Relaxed surfaces of La3Zn9Al2 (Immm)

Miller indices refer to the conventional cell with roughly a = 4.6 Å, b = 8.8 Å, c = 13.8 Å. A slab's termination, or an adsorbate's site, needn't be the most stable one. Unless it was free, the lattice is the bulk crystal's, which may come from another functional.

A (015) slab (16 Al, 24 La and 72 Zn atoms), relaxed in r2SCAN+rVV10:
112
Lattice="9.0119 0 0 2.253 22.9202 0 0 0 26.0694" pbc="T T F"
La 2.256 22.43 7.981
Zn 2.249 16.636 8.147
Zn 6.763 16.598 8.105
Zn 4.508 15.179 8.235
Zn 9.011 15.191 8.224
Al 4.543 20.154 8.67
Al 8.984 20.155 8.678
Zn 9.011 2.848 8.89
Zn 4.506 2.894 9.03
La 4.51 9.503 8.953
La 9.005 9.523 9.043
Zn 9.008 12.743 8.973
Zn 4.511 12.751 9.02
La 2.244 5.034 9.172
La 6.767 5.037 9.171
Zn 2.231 1.832 9.3
Zn 6.78 1.831 9.303
Zn 2.256 19.007 9.294
Zn 6.763 18.844 9.388
Al 4.489 17.456 9.494
Al 9.031 17.456 9.509
Zn 2.258 11.436 9.65
Zn 6.752 11.456 9.656
Zn 6.761 21.258 9.98
Zn 4.511 22.353 10.138
Zn 9.006 22.353 10.138
La 2.241 14.52 10.263
La 6.772 14.558 10.269
Zn 4.506 6.832 10.546
Zn 2.261 8.08 10.452
Zn 6.75 8.073 10.462
Zn 9.011 6.823 10.563
Zn 2.25 21.139 10.687
Zn 9.012 4.418 11.255
Zn 4.505 4.478 11.33
Al 4.504 11.647 11.339
Al 9.012 11.738 11.378
La 4.501 1.132 11.523
La 9.014 1.149 11.488
Zn 2.254 17.555 11.464
Zn 6.76 17.493 11.552
Zn 2.262 3.348 11.803
Zn 6.748 3.342 11.793
Zn 4.495 16.362 11.913
Zn 9.026 16.355 11.942
Zn 2.234 10.234 11.967
Zn 6.775 10.239 11.961
La 4.579 19.674 11.994
La 8.943 19.663 11.999
Al 4.508 8.815 12.256
Al 9.008 8.802 12.293
Zn 4.503 13.922 12.528
Zn 9.017 13.972 12.712
Zn 2.256 12.691 12.882
Zn 6.758 12.697 12.873
La 2.24 6.22 13.031
La 6.772 6.203 13.038
Zn 4.507 22.646 13.196
Zn 9.009 22.652 13.188
Zn 2.248 21.372 13.357
Zn 6.762 21.422 13.541
Al 4.504 3.608 13.813
Al 9.015 3.621 13.776
Zn 2.237 2.184 14.109
Zn 6.778 2.189 14.103
La 2.322 15.681 14.071
La 6.686 15.669 14.075
Zn 2.239 18.988 14.128
Zn 6.77 18.981 14.156
Zn 2.264 9.082 14.277
Zn 6.75 9.075 14.266
La 4.51 11.291 14.547
Zn 4.504 17.85 14.517
La 9.01 11.274 14.582
Zn 9.011 17.789 14.605
Al 9.011 0.685 14.691
Al 4.508 0.776 14.731
Zn 4.507 7.945 14.739
Zn 9.012 8.005 14.814
Zn 9.015 14.205 15.382
Zn 4.505 5.591 15.523
Zn 9.013 5.6 15.507
Zn 6.751 4.343 15.617
Zn 2.262 4.35 15.608
La 4.493 20.785 15.801
La 9.024 20.823 15.806
Zn 2.258 12.99 15.931
Zn 6.753 12.991 15.932
Zn 4.503 14.086 16.089
Zn 2.26 0.967 16.414
Zn 6.754 0.987 16.42
Al 2.234 17.887 16.56
Al 6.776 17.887 16.576
Zn 4.501 16.499 16.681
Zn 2.232 10.592 16.766
Zn 6.781 10.591 16.769
Zn 9.009 16.337 16.775
La 2.245 7.386 16.898
La 6.768 7.389 16.898
La 9.019 2.9 17.027
Zn 4.506 9.529 17.04
Zn 6.754 22.592 17.05
La 4.501 2.92 17.117
Zn 2.257 22.6 17.096
Zn 9.012 9.575 17.18
Al 2.28 15.188 17.392
Al 6.722 15.189 17.399
Zn 2.254 20.153 17.845
Zn 6.757 20.164 17.834
Zn 9.016 18.707 17.922
Zn 4.502 18.746 17.964
La 9.009 12.914 18.089

A (013) slab (12 Al, 18 La and 54 Zn atoms), relaxed in r2SCAN+rVV10:
84
Lattice="9.0119 0 0 2.253 14.7974 0 0 0 27.7559" pbc="T T F"
La 2.255 14.263 8.115
Zn 9.009 2.927 8.447
La 2.258 5.084 8.353
La 6.752 5.089 8.363
Zn 4.505 2.972 8.569
Zn 2.22 2.001 9.05
Zn 6.787 1.995 9.038
Zn 6.761 8.5 9.036
Zn 2.25 8.521 9.077
Al 4.538 12.153 9.141
Al 8.988 12.154 9.153
Zn 9.018 7.236 9.311
Zn 4.498 7.239 9.36
Zn 2.254 11.078 9.917
Zn 6.766 10.918 10.081
Zn 6.764 13.444 10.16
Zn 4.512 14.59 10.267
Zn 9.009 14.592 10.276
Zn 9.012 4.875 10.448
Al 4.469 9.616 10.422
Al 9.051 9.607 10.441
Zn 4.509 4.965 10.553
Zn 2.25 13.454 10.97
La 4.508 1.688 11.346
La 9.011 1.727 11.345
Zn 2.267 3.951 11.315
Zn 6.749 3.982 11.342
La 2.216 7.076 11.737
La 6.792 7.148 11.703
Zn 2.255 10.211 12.385
Zn 6.758 10.151 12.533
La 4.598 12.3 12.464
La 8.926 12.284 12.484
Zn 4.489 9.107 13.024
Al 4.513 4.43 13.103
Al 8.999 4.56 13.095
Zn 9.031 9.122 13.081
Zn 2.254 0.625 13.195
Zn 6.759 0.616 13.157
Zn 2.255 14.19 13.556
Zn 6.758 14.29 13.764
Zn 6.799 3.141 13.884
Zn 2.213 3.161 13.872
Zn 4.507 6.81 13.992
Zn 9.01 6.91 14.2
Zn 2.253 5.686 14.599
Zn 6.758 5.677 14.561
Al 9.025 1.742 14.661
Al 4.499 1.872 14.653
Zn 2.234 11.978 14.675
Zn 6.776 11.993 14.731
Zn 4.507 10.948 15.223
La 2.338 8.816 15.271
La 6.667 8.799 15.292
Zn 9.01 10.889 15.37
La 9.049 14.023 16.019
La 4.473 13.952 16.053
Zn 2.263 2.32 16.414
Zn 6.745 2.351 16.441
La 4.504 4.614 16.41
La 9.013 4.575 16.411
Zn 9.015 7.646 16.786
Zn 4.503 1.337 17.203
Zn 9.012 1.427 17.308
Al 2.214 11.493 17.315
Al 6.796 11.484 17.334
Zn 2.256 6.508 17.48
Zn 6.753 6.51 17.488
Zn 4.501 7.656 17.596
Zn 4.499 10.182 17.675
Zn 9.011 10.021 17.839
Zn 2.246 13.864 18.445
Zn 6.767 13.86 18.396
Al 2.277 8.946 18.603
Al 6.727 8.947 18.614
Zn 2.225 4.307 18.718
Zn 6.791 4.301 18.706
Zn 4.504 12.6 18.72
Zn 9.015 12.578 18.679
Zn 4.507 3.33 19.187
Zn 9.015 3.375 19.309
La 2.26 1.213 19.393
La 6.753 1.218 19.403
La 9.01 6.837 19.641

A (101) slab (12 Al, 18 La and 54 Zn atoms), relaxed in r2SCAN+rVV10:
84
Lattice="8.4174 0 0 -0.682 14.9524 0 0 0 28.4772" pbc="T T F"
Al 2.97 10.432 8.159
Al 1.474 12.825 8.168
Zn 2.041 7.947 8.531
Zn 6.4 0.179 8.632
Zn 3.139 5.624 8.565
La -0.183 10.147 8.639
Zn 7.248 13.105 8.58
La 4.433 2.697 8.683
Zn 5.184 11.411 9.096
Zn 3.286 14.368 9.146
Zn 1.332 3.831 9.231
Zn 7.995 6.872 9.203
La 1.182 0.68 9.947
La 5.036 8.278 9.912
Zn 7.318 4.444 9.972
Zn 2.807 11.971 10.276
Zn 6.776 1.968 10.494
Zn 4.861 5.117 10.482
Zn 2.137 9.444 10.64
Zn 0.266 12.53 10.661
La 1.902 6.274 11.203
La 5.731 13.733 11.228
Zn 4.156 1.039 11.321
Zn 2.859 3.192 11.337
Zn 8.023 8.556 11.371
Zn 6.71 10.701 11.361
Al 0.35 3.497 12.072
Al 7.169 6.156 12.067
Al 4.234 10.969 12.199
Al 2.556 13.698 12.197
Zn 7.883 1.138 12.74
Zn 4.67 6.492 12.685
Zn 3.337 8.611 12.733
Zn 0.043 13.96 12.785
La 5.604 3.394 12.962
La 1.007 10.884 13.099
Zn 5.25 0.262 13.645
Zn 2.667 4.517 13.591
Zn 0.702 7.744 13.615
Zn 6.497 12.038 13.675
La 2.412 1.468 14.239
Zn 0.16 5.198 14.187
La 6.28 8.944 14.239
Zn 3.982 12.69 14.29
Zn 7.992 2.674 14.833
Zn 6.062 5.85 14.803
Zn 3.44 10.144 14.862
Zn 1.475 13.371 14.886
La 3.135 7.005 15.378
La 6.956 14.495 15.515
Zn 5.359 1.798 15.738
Zn 4.099 3.928 15.692
Zn 0.805 9.277 15.745
Zn 7.889 11.396 15.792
Al 1.586 4.19 16.28
Al -0.092 6.919 16.278
Al 5.39 11.732 16.41
Al 3.792 14.391 16.405
Zn 5.849 7.187 17.116
Zn 4.537 9.333 17.106
Zn 1.283 14.696 17.14
Zn 0.668 1.897 17.156
La 6.828 4.156 17.25
La 2.24 11.615 17.274
Zn 3.876 5.358 17.816
Zn 2.005 8.444 17.837
Zn 6.465 0.968 17.984
Zn 7.698 12.771 17.996
Zn 1.336 5.917 18.202
La 3.642 2.256 18.53
Zn 5.241 13.444 18.506
La 7.523 9.611 18.565
Zn 2.81 14.057 19.246
Zn 0.857 3.52 19.331
Zn 4.565 11.016 19.275
Zn 7.375 6.477 19.381
La 0.391 0.239 19.795
Zn 6.842 2.757 19.846
La 4.325 7.741 19.838
Zn 5.311 4.783 19.897
Zn 2.101 9.941 19.946
Zn 1.003 12.264 19.912
Al 2.669 5.064 20.309
Al 1.172 7.456 20.318
